Relaxed structures from a DFT study of an adlayer of CH3 on Si-terminated NbSi2(10-12)

They can include metastable forms and reference structures, such as a clean host or a free molecule. Learned potentials proposed many of the starting structures, and made any amorphous part.

A slab (C12H36Nb27Si60), relaxed in rev-vdW-DF2 with the first 45 atoms held:
135
Lattice="14.3393 0 0 -4.658 10.7008 0 0 0 25" pbc="T T F"
Si 10.837 1.617 6
Si 6.56 2.243 6.037
Si -0.275 5.184 6
Si 9.787 5.81 6.037
Si 2.952 8.751 6
Si -1.325 9.377 6.037
Si 13.782 0.504 6.487
Si 2.67 4.071 6.487
Si 5.897 7.638 6.487
Nb 8.364 0.541 6.881
Si 4.105 1.081 6.863
Nb 11.592 4.108 6.881
Si 7.332 4.648 6.863
Nb 0.479 7.674 6.881
Si 10.559 8.215 6.863
Nb 0.284 2.986 7.313
Nb 3.511 6.553 7.313
Nb 6.738 10.12 7.313
Nb 1.702 0.082 7.744
Nb 4.929 3.648 7.744
Nb 8.156 7.215 7.744
Si 9.119 3.031 7.763
Si -1.993 6.598 7.763
Si 1.234 10.165 7.763
Si 12.238 1.901 8.138
Si 1.126 5.468 8.138
Si 4.353 9.035 8.138
Si 6.803 2.023 8.588
Si 2.526 2.649 8.626
Si 10.03 5.59 8.588
Si 5.753 6.216 8.626
Si -1.082 9.157 8.588
Si 8.981 9.783 8.626
Si 9.748 0.911 9.076
Si -1.364 4.478 9.076
Si 1.863 8.045 9.076
Nb 4.331 0.947 9.47
Si 0.071 1.487 9.451
Nb 7.558 4.514 9.47
Si 3.298 5.054 9.451
Nb 10.785 8.081 9.47
Si 6.525 8.621 9.451
Nb 10.589 3.393 9.901
Nb -0.523 6.96 9.901
Nb 2.704 10.526 9.901
Nb 11.999 0.498 10.273
Si 5.087 3.419 10.321
Nb 0.879 4.06 10.316
Si 8.304 6.989 10.312
Nb 4.127 7.608 10.339
Si -2.745 10.576 10.347
Si 8.21 2.292 10.698
Si 11.383 5.867 10.686
Si 0.316 9.413 10.705
Si 2.738 2.426 11.106
Si 4.966 10.211 11.136
Si 12.873 3.087 11.178
Si 1.75 6.658 11.198
Si 9.178 9.585 11.209
Si 5.936 5.991 11.323
Si 5.681 1.299 11.769
Si 8.899 4.906 11.77
Si -2.19 8.501 11.844
Nb 0.298 1.396 12.017
Nb 3.508 4.879 12.016
Nb 6.792 8.543 11.952
Si -0.851 5.44 12.072
Si 2.518 8.974 12.111
Si 10.429 1.851 12.159
Nb 6.563 3.727 12.411
Nb 9.791 7.349 12.366
Nb 3.257 0.279 12.634
Si 12.236 0.285 12.848
Nb 8.006 0.792 12.795
Nb 11.165 4.365 12.779
Nb 0.076 7.931 12.801
Si 4.533 7.815 12.929
Si 1.212 5.309 13.149
Si -3.772 9.865 13.178
Si 4.312 2.696 13.303
Si 7.47 6.338 13.294
Si 8.886 3.132 13.543
Si 1.032 10.233 13.541
Si -2.263 6.658 13.64
Si 12.862 2.539 13.733
Si 1.857 2.827 13.659
Si 5.417 10.072 13.778
H 3.712 5.542 14.092
C 4.115 6.571 14.316
H 9.533 7.873 14.535
H 6.321 3.735 14.625
C 9.83 8.952 14.684
C 0.938 6.184 14.847
H 0.785 7.308 14.839
H 7.596 0.786 14.944
C 5.347 3.205 14.855
H 10.81 4.407 14.895
H 5.013 6.394 14.917
H 3.351 7.031 14.956
H 8.9 9.454 14.991
C -1.59 10.597 14.984
C 6.733 0.049 15.066
C 9.838 3.831 15.054
C 7.368 6.337 15.232
H 0.055 5.738 15.315
H -1.429 9.546 15.269
H 2.09 0.198 15.391
H 4.773 3.94 15.436
H 3.823 0.491 15.524
H 5.643 2.377 15.509
H 1.79 6.055 15.526
H -3.792 8.94 15.516
H 2.521 9.847 15.508
C 12.935 2.152 15.623
C 1.866 3.097 15.572
H 9.215 4.521 15.635
H 8.393 6.354 15.633
C -2.18 6.814 15.574
H 6.886 7.269 15.56
H 10.134 2.984 15.689
H 6.844 5.485 15.688
C 5.653 9.82 15.673
H 6.097 0.53 15.822
H -0.574 1.467 15.853
H 11.996 1.665 15.929
H 0.911 3.516 15.913
H 2.669 3.782 15.881
H 6.668 9.478 15.925
H -1.79 5.866 15.973
H 11.136 6.922 15.961
H -1.569 7.636 15.972
H 2.02 2.138 16.088
H 4.934 9.083 16.067
H 10.126 0.072 16.195
H -1.289 3.068 16.224

A slab (C14H42Nb27Si60), relaxed in rev-vdW-DF2 with the first 45 atoms held:
143
Lattice="14.3393 0 0 -4.658 10.7008 0 0 0 25" pbc="T T F"
Si 10.837 1.617 6
Si 6.56 2.243 6.037
Si -0.275 5.184 6
Si 9.787 5.81 6.037
Si 2.952 8.751 6
Si -1.325 9.377 6.037
Si 13.782 0.504 6.487
Si 2.67 4.071 6.487
Si 5.897 7.638 6.487
Nb 8.364 0.541 6.881
Si 4.105 1.081 6.863
Nb 11.592 4.108 6.881
Si 7.332 4.648 6.863
Nb 0.479 7.674 6.881
Si 10.559 8.215 6.863
Nb 0.284 2.986 7.313
Nb 3.511 6.553 7.313
Nb 6.738 10.12 7.313
Nb 1.702 0.082 7.744
Nb 4.929 3.648 7.744
Nb 8.156 7.215 7.744
Si 9.119 3.031 7.763
Si -1.993 6.598 7.763
Si 1.234 10.165 7.763
Si 12.238 1.901 8.138
Si 1.126 5.468 8.138
Si 4.353 9.035 8.138
Si 6.803 2.023 8.588
Si 2.526 2.649 8.626
Si 10.03 5.59 8.588
Si 5.753 6.216 8.626
Si -1.082 9.157 8.588
Si 8.981 9.783 8.626
Si 9.748 0.911 9.076
Si -1.364 4.478 9.076
Si 1.863 8.045 9.076
Nb 4.331 0.947 9.47
Si 0.071 1.487 9.451
Nb 7.558 4.514 9.47
Si 3.298 5.054 9.451
Nb 10.785 8.081 9.47
Si 6.525 8.621 9.451
Nb 10.589 3.393 9.901
Nb -0.523 6.96 9.901
Nb 2.704 10.526 9.901
Nb 12.012 0.49 10.305
Si 5.091 3.424 10.312
Nb 0.884 4.057 10.325
Si 8.304 6.993 10.321
Nb 4.121 7.586 10.281
Si -2.762 10.575 10.343
Si 8.198 2.287 10.692
Si 11.409 5.863 10.659
Si 0.333 9.421 10.695
Si 2.751 2.434 11.087
Si 1.76 6.677 11.182
Si 9.197 9.57 11.21
Si 4.937 10.199 11.247
Si 12.858 3.067 11.28
Si 5.964 5.993 11.316
Si 5.659 1.303 11.744
Si 8.891 4.913 11.776
Si -2.158 8.512 11.789
Nb 0.324 1.364 12.036
Nb 3.528 4.918 12.005
Si -0.827 5.475 12.048
Nb 6.789 8.531 11.982
Si 10.369 1.917 12.098
Si 2.551 9 12.159
Nb 6.563 3.714 12.389
Nb 9.832 7.322 12.356
Nb 3.26 0.288 12.596
Nb 7.92 0.851 12.813
Nb 11.148 4.463 12.761
Si 4.504 7.739 12.838
Nb 0.091 7.939 12.773
Si 12.141 0.439 12.914
Si -3.702 9.843 13.149
Si 1.235 5.389 13.154
Si 4.294 2.712 13.274
Si 7.539 6.345 13.305
Si 0.959 10.241 13.535
Si 1.859 2.851 13.617
Si 8.875 3.147 13.601
Si -2.225 6.719 13.615
H 3.621 5.509 14.062
H -1.318 4.149 14.212
C 4.187 6.474 14.236
Si 6.315 9.468 14.319
H 9.495 0.793 14.354
Si 13.585 1.714 14.365
H 9.611 7.774 14.438
H 3.89 9.905 14.365
H 11.544 3.062 14.456
H 6.308 3.679 14.598
C 9.914 8.857 14.597
H 5.143 6.183 14.68
C 5.293 3.246 14.839
C 12.59 3.291 14.769
C 0.989 6.316 14.837
H 0.746 7.428 14.81
C 4.759 10.457 14.774
H 8.982 9.342 14.897
H 3.579 6.974 15.005
C -1.672 10.658 14.961
H 7.131 1.015 15.109
C 6.4 0.169 15.169
C 7.487 6.083 15.224
H 1.988 0.228 15.337
H -1.459 9.632 15.298
H 4.762 4.054 15.357
H 0.173 5.841 15.39
H -3.728 8.822 15.443
H 3.688 0.622 15.486
C 1.921 3.223 15.525
C 9.283 3.388 15.48
H 7.304 5.051 15.535
H 1.886 6.283 15.467
H 5.514 2.448 15.555
C -2.176 6.781 15.559
H 2.682 3.987 15.735
H 9.766 4.343 15.739
H 8.454 6.39 15.653
H 6.718 6.71 15.686
H 2.238 10.037 15.685
H 5.584 0.534 15.807
H 9.95 2.571 15.798
H 12.545 3.565 15.835
H 0.961 3.601 15.908
H -1.703 5.864 15.934
H 11.133 6.787 15.944
H 4.591 10.603 15.852
H -1.639 7.643 15.982
C 13.817 1.046 16.137
H 2.185 2.312 16.083
H 8.356 3.307 16.072
C 6.843 9.122 16.128
H -0.01 0.086 16.247
H 7.777 8.585 16.31
H 12.824 0.973 16.608
H 6.018 8.543 16.581
H 0.042 1.796 16.709
H 6.873 10.083 16.663

A slab (C14H42Nb27Si60), relaxed in rev-vdW-DF2 with the first 45 atoms held:
143
Lattice="14.3393 0 0 -4.658 10.7008 0 0 0 25" pbc="T T F"
Si 10.837 1.617 6
Si 6.56 2.243 6.037
Si -0.275 5.184 6
Si 9.787 5.81 6.037
Si 2.952 8.751 6
Si -1.325 9.377 6.037
Si 13.782 0.504 6.487
Si 2.67 4.071 6.487
Si 5.897 7.638 6.487
Nb 8.364 0.541 6.881
Si 4.105 1.081 6.863
Nb 11.592 4.108 6.881
Si 7.332 4.648 6.863
Nb 0.479 7.674 6.881
Si 10.559 8.215 6.863
Nb 0.284 2.986 7.313
Nb 3.511 6.553 7.313
Nb 6.738 10.12 7.313
Nb 1.702 0.082 7.744
Nb 4.929 3.648 7.744
Nb 8.156 7.215 7.744
Si 9.119 3.031 7.763
Si -1.993 6.598 7.763
Si 1.234 10.165 7.763
Si 12.238 1.901 8.138
Si 1.126 5.468 8.138
Si 4.353 9.035 8.138
Si 6.803 2.023 8.588
Si 2.526 2.649 8.626
Si 10.03 5.59 8.588
Si 5.753 6.216 8.626
Si -1.082 9.157 8.588
Si 8.981 9.783 8.626
Si 9.748 0.911 9.076
Si -1.364 4.478 9.076
Si 1.863 8.045 9.076
Nb 4.331 0.947 9.47
Si 0.071 1.487 9.451
Nb 7.558 4.514 9.47
Si 3.298 5.054 9.451
Nb 10.785 8.081 9.47
Si 6.525 8.621 9.451
Nb 10.589 3.393 9.901
Nb -0.523 6.96 9.901
Nb 2.704 10.526 9.901
Nb 12.015 0.483 10.31
Si 5.092 3.408 10.314
Nb 0.89 4.057 10.345
Si 8.313 6.997 10.317
Si -2.76 10.57 10.341
Nb 4.125 7.629 10.371
Si 8.197 2.284 10.689
Si 11.413 5.864 10.67
Si 0.296 9.432 10.688
Si 2.773 2.425 11.1
Si 1.781 6.665 11.189
Si 9.206 9.564 11.215
Si 4.955 10.25 11.192
Si 12.863 3.062 11.275
Si 5.928 6.015 11.264
Si 5.644 1.356 11.796
Si 8.912 4.902 11.754
Si -2.166 8.494 11.786
Nb 0.328 1.353 12.023
Nb 3.531 4.854 11.985
Nb 6.787 8.552 11.977
Si 2.434 9.032 12.028
Si 10.384 1.879 12.121
Si -0.814 5.473 12.053
Nb 6.569 3.785 12.365
Nb 9.821 7.315 12.383
Nb 3.276 0.261 12.587
Nb 7.924 0.794 12.781
Nb 11.152 4.441 12.768
Nb 0.078 7.934 12.779
Si 12.172 0.41 12.915
Si 4.467 8.372 13.017
Si 7.466 6.345 13.144
Si -3.679 9.844 13.147
Si 1.284 5.394 13.153
Si 4.367 2.743 13.505
Si 0.965 10.232 13.526
Si 1.909 2.803 13.571
Si 8.877 3.09 13.562
Si -2.229 6.695 13.63
H -1.347 4.11 14.204
Si 13.589 1.681 14.353
H 11.534 2.994 14.435
H 3.742 6.382 14.399
Si 6.537 9.352 14.415
H 6.496 4.344 14.502
H 9.591 7.792 14.454
C 3.893 7.459 14.609
C 9.968 8.859 14.598
H 9.534 0.581 14.71
C 6.764 5.427 14.66
C 12.57 3.244 14.759
H 7.395 0.977 14.902
C 0.952 6.218 14.865
H 0.674 7.317 14.852
H 2.931 7.867 14.947
C -1.645 10.543 14.938
C 6.65 0.129 15.029
H 5.838 5.898 15.005
H 9.078 9.385 14.952
H -1.607 9.473 15.192
H 2.088 0.257 15.368
C 4.809 2.833 15.396
C 9.268 3.528 15.407
H 0.127 5.705 15.37
H 4.61 7.537 15.438
H -3.647 8.784 15.418
C 5.371 10.534 15.357
H 3.841 0.311 15.486
C 1.763 3.194 15.471
H 7.484 5.397 15.488
H 1.838 6.186 15.511
H 2.53 9.979 15.466
H 5.878 2.644 15.563
H 9.73 4.519 15.561
C -2.189 6.73 15.578
H 0.757 3.546 15.741
H 4.601 3.854 15.749
H 5.97 0.544 15.784
H 9.944 2.767 15.822
H 12.513 3.52 15.823
H 2.475 3.975 15.764
H 7.893 7.652 15.822
H -1.754 5.789 15.941
H 4.609 9.985 15.93
H 4.231 2.138 16.019
H 8.335 3.496 15.992
H 11.118 6.768 15.954
H -1.621 7.561 16.022
C 7.19 8.473 15.993
H 10.631 0.404 16.086
C 13.804 0.988 16.125
H 1.979 2.291 16.06
H 0.183 0.17 16.247
H 12.825 0.657 16.506
H 6.306 8.068 16.517
H 7.652 9.199 16.681
H -0.21 1.818 16.768

A slab (C14H42Nb27Si60), relaxed in rev-vdW-DF2 with the first 45 atoms held:
143
Lattice="14.3393 0 0 -4.658 10.7008 0 0 0 25" pbc="T T F"
Si 10.837 1.617 6
Si 6.56 2.243 6.037
Si -0.275 5.184 6
Si 9.787 5.81 6.037
Si 2.952 8.751 6
Si -1.325 9.377 6.037
Si 13.782 0.504 6.487
Si 2.67 4.071 6.487
Si 5.897 7.638 6.487
Nb 8.364 0.541 6.881
Si 4.105 1.081 6.863
Nb 11.592 4.108 6.881
Si 7.332 4.648 6.863
Nb 0.479 7.674 6.881
Si 10.559 8.215 6.863
Nb 0.284 2.986 7.313
Nb 3.511 6.553 7.313
Nb 6.738 10.12 7.313
Nb 1.702 0.082 7.744
Nb 4.929 3.648 7.744
Nb 8.156 7.215 7.744
Si 9.119 3.031 7.763
Si -1.993 6.598 7.763
Si 1.234 10.165 7.763
Si 12.238 1.901 8.138
Si 1.126 5.468 8.138
Si 4.353 9.035 8.138
Si 6.803 2.023 8.588
Si 2.526 2.649 8.626
Si 10.03 5.59 8.588
Si 5.753 6.216 8.626
Si -1.082 9.157 8.588
Si 8.981 9.783 8.626
Si 9.748 0.911 9.076
Si -1.364 4.478 9.076
Si 1.863 8.045 9.076
Nb 4.331 0.947 9.47
Si 0.071 1.487 9.451
Nb 7.558 4.514 9.47
Si 3.298 5.054 9.451
Nb 10.785 8.081 9.47
Si 6.525 8.621 9.451
Nb 10.589 3.393 9.901
Nb -0.523 6.96 9.901
Nb 2.704 10.526 9.901
Nb 12.001 0.493 10.306
Si 5.1 3.412 10.321
Nb 0.881 4.055 10.34
Si 8.304 6.998 10.311
Nb 4.128 7.611 10.325
Si -2.752 10.578 10.348
Si 8.207 2.29 10.702
Si 11.388 5.852 10.682
Si 0.341 9.422 10.707
Si 2.762 2.422 11.088
Si 1.759 6.669 11.182
Si 9.174 9.589 11.234
Si 4.945 10.214 11.154
Si 12.845 3.039 11.291
Si 5.947 5.988 11.309
Si 8.92 4.923 11.713
Si 5.715 1.296 11.796
Si -2.17 8.512 11.793
Nb 6.77 8.551 11.945
Nb 0.357 1.363 12.017
Nb 3.527 4.891 12.009
Si -0.851 5.463 12.033
Si 10.386 1.932 12.094
Si 2.545 9.026 12.209
Nb 6.592 3.744 12.414
Nb 9.807 7.345 12.351
Nb 3.297 0.258 12.607
Nb 8.037 0.842 12.833
Nb 11.131 4.436 12.836
Nb 0.087 7.931 12.762
Si 4.507 7.676 12.88
Si 12.035 0.34 12.95
Si 1.231 5.328 13.126
Si -3.726 9.852 13.167
Si 4.317 2.691 13.265
Si 7.471 6.359 13.294
Si 1.877 2.799 13.64
Si -2.218 6.749 13.61
Si 8.819 3.2 13.709
Si 1.037 10.2 13.684
Si 5.289 9.871 13.775
H -1.251 4.026 14.119
H 3.641 5.404 14.073
Si 13.558 1.565 14.349
C 4.126 6.407 14.259
H 11.607 2.954 14.426
H 9.602 7.761 14.433
H 6.314 3.697 14.624
C 9.824 8.863 14.598
C 12.647 3.204 14.724
C 5.365 3.108 14.826
H 10.438 5.13 14.75
C 0.956 6.176 14.842
H 5.045 6.171 14.8
H 0.732 7.282 14.828
H 8.844 9.292 14.846
H 3.429 6.904 14.947
H 7.958 0.861 15.032
C 9.716 4.313 15.03
C -1.674 10.635 14.955
C 8.519 1.821 15.141
C 7.263 6.447 15.231
H 2.001 0.278 15.312
H 0.107 5.697 15.34
H -1.552 9.595 15.29
H 5.694 2.217 15.377
H 3.731 0.534 15.497
C 1.897 3.14 15.55
H 4.785 3.764 15.493
H 8.906 4.888 15.49
H 1.826 6.097 15.505
H 6.566 7.256 15.474
H 10.476 8.86 15.482
H 9.466 1.573 15.635
C -2.147 6.869 15.553
C 1.423 10.046 15.576
H 6.909 5.526 15.718
H 8.224 6.729 15.689
H 2.388 9.526 15.686
C 5.501 9.551 15.67
H 7.899 2.414 15.833
H 12.617 3.525 15.777
H 10.191 3.699 15.803
H 2.644 3.907 15.8
H 0.921 3.498 15.912
H -1.746 5.923 15.943
H -1.531 7.689 15.948
H 6.55 9.325 15.91
H 11.177 6.972 15.962
H 4.883 8.698 15.996
H 6.147 0.303 16.115
C 13.728 0.89 16.132
H 2.152 2.221 16.098
H 0.642 9.449 16.07
H 0.105 0.076 16.279
H 5.196 10.42 16.272
H 12.741 0.553 16.49
H -0.3 1.728 16.775

A slab (C14H42Nb27Si60), relaxed in rev-vdW-DF2 with the first 45 atoms held:
143
Lattice="14.3393 0 0 -4.658 10.7008 0 0 0 25" pbc="T T F"
Si 10.837 1.617 6
Si 6.56 2.243 6.037
Si -0.275 5.184 6
Si 9.787 5.81 6.037
Si 2.952 8.751 6
Si -1.325 9.377 6.037
Si 13.782 0.504 6.487
Si 2.67 4.071 6.487
Si 5.897 7.638 6.487
Nb 8.364 0.541 6.881
Si 4.105 1.081 6.863
Nb 11.592 4.108 6.881
Si 7.332 4.648 6.863
Nb 0.479 7.674 6.881
Si 10.559 8.215 6.863
Nb 0.284 2.986 7.313
Nb 3.511 6.553 7.313
Nb 6.738 10.12 7.313
Nb 1.702 0.082 7.744
Nb 4.929 3.648 7.744
Nb 8.156 7.215 7.744
Si 9.119 3.031 7.763
Si -1.993 6.598 7.763
Si 1.234 10.165 7.763
Si 12.238 1.901 8.138
Si 1.126 5.468 8.138
Si 4.353 9.035 8.138
Si 6.803 2.023 8.588
Si 2.526 2.649 8.626
Si 10.03 5.59 8.588
Si 5.753 6.216 8.626
Si -1.082 9.157 8.588
Si 8.981 9.783 8.626
Si 9.748 0.911 9.076
Si -1.364 4.478 9.076
Si 1.863 8.045 9.076
Nb 4.331 0.947 9.47
Si 0.071 1.487 9.451
Nb 7.558 4.514 9.47
Si 3.298 5.054 9.451
Nb 10.785 8.081 9.47
Si 6.525 8.621 9.451
Nb 10.589 3.393 9.901
Nb -0.523 6.96 9.901
Nb 2.704 10.526 9.901
Nb 12.012 0.49 10.307
Si 5.088 3.424 10.306
Nb 0.883 4.06 10.33
Si 8.303 7.002 10.32
Nb 4.12 7.59 10.284
Si -2.76 10.573 10.343
Si 8.199 2.286 10.691
Si 11.399 5.858 10.672
Si 0.334 9.42 10.699
Si 2.755 2.433 11.084
Si 1.76 6.678 11.182
Si 9.195 9.571 11.213
Si 12.855 3.066 11.277
Si 5.96 6.004 11.31
Si 4.934 10.206 11.256
Si 5.668 1.306 11.748
Si 8.899 4.918 11.744
Si -2.158 8.501 11.791
Nb 0.333 1.356 12.032
Nb 3.531 4.918 12.003
Si -0.84 5.474 12.04
Nb 6.785 8.54 11.982
Si 10.386 1.917 12.096
Si 2.554 9.008 12.163
Nb 6.555 3.731 12.377
Nb 9.824 7.327 12.358
Nb 3.269 0.282 12.589
Nb 7.928 0.864 12.834
Nb 11.139 4.444 12.803
Si 4.505 7.745 12.843
Nb 0.089 7.934 12.776
Si 12.157 0.444 12.919
Si 1.232 5.375 13.139
Si -3.695 9.838 13.146
Si 4.299 2.71 13.273
Si 7.515 6.351 13.293
Si 8.845 3.169 13.526
Si 0.96 10.238 13.54
Si 1.875 2.843 13.609
Si -2.229 6.715 13.633
H 3.604 5.51 14.052
H -1.137 4.093 14.197
C 4.164 6.477 14.233
H 11.733 2.974 14.296
Si 6.324 9.502 14.323
H 3.902 9.944 14.334
H 9.501 0.838 14.429
Si -0.658 1.644 14.38
H 9.613 7.767 14.439
H 6.305 3.648 14.617
C 9.91 8.854 14.59
C 12.723 3.25 14.729
H 5.109 6.188 14.699
C 0.979 6.287 14.83
H 0.74 7.399 14.812
C 4.763 10.48 14.787
C 5.282 3.233 14.852
H 8.973 9.336 14.877
H 10.383 4.701 15.02
H 3.538 6.978 14.987
C -1.674 10.666 14.956
H 7.118 1.002 15.14
C 9.644 3.861 15.131
C 6.395 0.149 15.185
C 7.388 6.151 15.218
H 1.984 0.233 15.329
H -1.455 9.645 15.304
H 4.753 4.045 15.367
H 0.159 5.809 15.373
H -3.74 8.827 15.444
H 3.682 0.639 15.476
C 1.934 3.223 15.517
H 1.873 6.244 15.464
H 5.486 2.429 15.567
H 7.093 5.155 15.566
C -2.154 6.832 15.573
H 6.667 6.866 15.621
H 10.144 3.048 15.675
H 2.674 4.01 15.716
H 8.362 6.396 15.669
H 2.24 10.012 15.685
H 5.574 0.494 15.829
H 12.567 3.525 15.783
H 8.865 4.284 15.773
H 0.967 3.575 15.908
H 4.568 10.562 15.867
H -1.693 5.912 15.959
H 11.162 6.863 15.974
H -1.595 7.689 15.976
H 2.232 2.324 16.077
C 6.86 9.19 16.14
C 13.878 1 16.164
H 14.32 0.009 16.299
H 7.797 8.659 16.333
H 12.884 1.01 16.638
H 6.038 8.621 16.609
H 0.157 1.722 16.714
H 6.89 10.163 16.652

A slab (C15H45Nb27Si60), relaxed in rev-vdW-DF2 with the first 45 atoms held:
147
Lattice="14.3393 0 0 -4.658 10.7008 0 0 0 25" pbc="T T F"
Si 10.837 1.617 6
Si 6.56 2.243 6.037
Si -0.275 5.184 6
Si 9.787 5.81 6.037
Si 2.952 8.751 6
Si -1.325 9.377 6.037
Si 13.782 0.504 6.487
Si 2.67 4.071 6.487
Si 5.897 7.638 6.487
Nb 8.364 0.541 6.881
Si 4.105 1.081 6.863
Nb 11.592 4.108 6.881
Si 7.332 4.648 6.863
Nb 0.479 7.674 6.881
Si 10.559 8.215 6.863
Nb 0.284 2.986 7.313
Nb 3.511 6.553 7.313
Nb 6.738 10.12 7.313
Nb 1.702 0.082 7.744
Nb 4.929 3.648 7.744
Nb 8.156 7.215 7.744
Si 9.119 3.031 7.763
Si -1.993 6.598 7.763
Si 1.234 10.165 7.763
Si 12.238 1.901 8.138
Si 1.126 5.468 8.138
Si 4.353 9.035 8.138
Si 6.803 2.023 8.588
Si 2.526 2.649 8.626
Si 10.03 5.59 8.588
Si 5.753 6.216 8.626
Si -1.082 9.157 8.588
Si 8.981 9.783 8.626
Si 9.748 0.911 9.076
Si -1.364 4.478 9.076
Si 1.863 8.045 9.076
Nb 4.331 0.947 9.47
Si 0.071 1.487 9.451
Nb 7.558 4.514 9.47
Si 3.298 5.054 9.451
Nb 10.785 8.081 9.47
Si 6.525 8.621 9.451
Nb 10.589 3.393 9.901
Nb -0.523 6.96 9.901
Nb 2.704 10.526 9.901
Nb 11.998 0.473 10.288
Si 5.091 3.416 10.313
Nb 0.888 4.057 10.31
Si 8.288 7.024 10.334
Nb 4.126 7.6 10.316
Si -2.781 10.573 10.334
Si 8.206 2.296 10.68
Si 11.395 5.856 10.682
Si 0.316 9.434 10.679
Si 2.741 2.417 11.114
Si 5.966 5.968 11.247
Si 1.745 6.633 11.185
Si 4.951 10.229 11.225
Si 12.882 3.088 11.283
Si 9.216 9.592 11.263
Si 5.72 1.312 11.713
Si 8.932 4.926 11.705
Si -2.205 8.525 11.768
Nb 3.503 4.865 12.009
Si -0.83 5.476 12.035
Nb 6.738 8.547 12.011
Nb 0.353 1.357 12.052
Si 10.353 1.949 12.136
Si 2.461 8.97 12.176
Nb 3.381 0.22 12.433
Nb 6.596 3.753 12.402
Nb 9.81 7.341 12.366
Si 12.258 0.615 12.836
Nb 7.957 0.889 12.801
Nb 11.15 4.444 12.831
Si 4.484 7.423 12.847
Nb 0.069 7.965 12.75
Si 4.259 2.63 13.223
Si 1.199 5.482 13.238
Si 7.473 6.325 13.302
Si -3.556 9.931 13.413
Si 1.781 3.142 13.618
Si -2.215 6.763 13.599
Si 8.809 3.21 13.738
Si 1.018 10.266 13.707
Si 4.249 9.471 13.84
H -1.393 4.235 14.111
H 3.648 5.147 14.1
H 6.911 9.021 14.117
C 4.279 6.071 14.211
C 7.009 10.146 14.235
Si -0.524 1.895 14.35
H 9.554 7.646 14.376
H 5.261 5.714 14.519
H 3.261 0.448 14.649
H 6.283 3.664 14.582
C 9.86 8.715 14.619
H 6.038 10.56 14.553
H 11.698 2.995 14.702
C 5.354 3.033 14.769
C 12.728 3.381 14.799
H 10.47 5.145 14.752
C 1.071 6.6 14.828
H 0.446 7.543 14.813
C -2.204 10.395 14.805
H 7.905 0.932 15.005
C 9.725 4.352 15.028
H 8.922 9.134 14.976
H 3.809 6.575 15.065
H 7.666 10.242 15.106
C 8.515 1.854 15.161
H 2.048 6.924 15.203
H 5.726 2.132 15.269
C 7.251 6.476 15.252
H -1.748 9.53 15.295
H 1.787 0.208 15.511
H 4.778 3.641 15.482
H 8.922 4.954 15.463
C -2.086 6.814 15.544
H 6.482 7.23 15.465
H 10.519 8.573 15.483
H 9.459 1.536 15.629
C 1.997 3.313 15.561
H 0.58 5.999 15.606
H 8.181 6.84 15.715
C 4.248 9.121 15.737
C 1.028 10.281 15.661
H 10.168 3.74 15.822
H -1.505 3.768 15.825
H 2.727 4.11 15.77
H 6.957 5.546 15.764
H 7.927 2.433 15.892
H -1.468 5.961 15.857
H 4.816 0.146 16.027
H 2.37 2.382 16.015
H 11.265 6.682 16.009
H -1.627 7.721 15.961
H 5.063 8.445 16.029
H 3.293 8.65 16.016
H 0.926 9.256 16.049
H 6.583 0.019 16.119
C 13.847 1.117 16.104
H 1.066 3.6 16.075
H 14.209 0.087 16.189
H 4.345 10.048 16.321
H 12.822 1.16 16.511
H 0.127 1.746 16.76
